Trigonal SrSnSeO6 from first principles

This crystal was modelled from SrSnTeO6 (P312; itself a constructed crystal) by replacing Te by Se.

Our DFT code relaxed the cell in r2SCAN, with our DFT code's soft PAW datasets, plane waves to 500 eV, Gaussian smearing of 0.02 eV. A copy was also relaxed with the hybrid HSE06 (our DFT code) and PBEsol (our DFT code).

Computing times, on virtual CPUs of a shared AMD EPYC server
Method | k-points | One run
r2SCAN (our DFT code) | 5×5×5 | 34 s on 1 CPU
PBEsol (our DFT code) | 5×5×5 | 19 s on 1 CPU
r2SCAN (our DFT code, second run) | 5×5×5 | 58 s on 1 CPU
PBE0-1/3 (our DFT code) | 3×3×3 | 56 s on 1 CPU
HSE06 (our DFT code) | 3×3×3 | 46 s on 1 CPU
One run is the wall time to compute the 9-atom cell from scratch, at fixed geometry with those k-points, plus any analysis of its bands, orbitals and charges, which differs between methods. Semilocal runs correct the energies, forces and stresses of PBE0-1/3 (our DFT code) and HSE06 (our DFT code) for a coarse k-mesh, and a single run's time leaves them out.

The HSE06 k-mesh is coarse, which can put its gap about 0.05 eV off.

data_SrSnSeO6
_symmetry_space_group_name_H-M 'P312'
_symmetry_Int_Tables_number 149
_cell_length_a 5.155
_cell_length_b 5.155
_cell_length_c 5.355
_cell_angle_alpha 90
_cell_angle_beta 90
_cell_angle_gamma 120
loop_
_atom_site_label
_atom_site_fract_x
_atom_site_fract_y
_atom_site_fract_z
O1 0.6416 0.0358 0.3027
Sr1 0 0 0
Sn1 0.3333 0.6667 0.5
Se1 0.6667 0.3333 0.5

At 0 K, r2SCAN finds no imaginary vibration at the zone centre.

Property | r2SCAN | HSE06 | PBEsol
Band gap (eV) | 3.00 | 4.36 | 2.35
Formation energy (eV/atom) | −1.690 | −1.557 | −1.635
Volume per atom (Å³) | 13.69 | 13.63 | 13.65
Mean static permittivity | 9.6 | n/a | 10.5
Bulk modulus (GPa) | n/a | 107 | 101
Harmonic-mean electron mass (m_e) | 0.487 | 0.454 | 0.470

In r2SCAN the gap is indirect; the valence edge is mainly O p. PBE0-1/3 typically makes a semiconductor's gap 1.1 eV too wide. The hybrid PBE0-1/3 in our DFT code disagrees on the band gap, giving 6.12 eV. VdW-DF2 in the program VASP disagrees on the volume per atom, giving 14.83 Å³.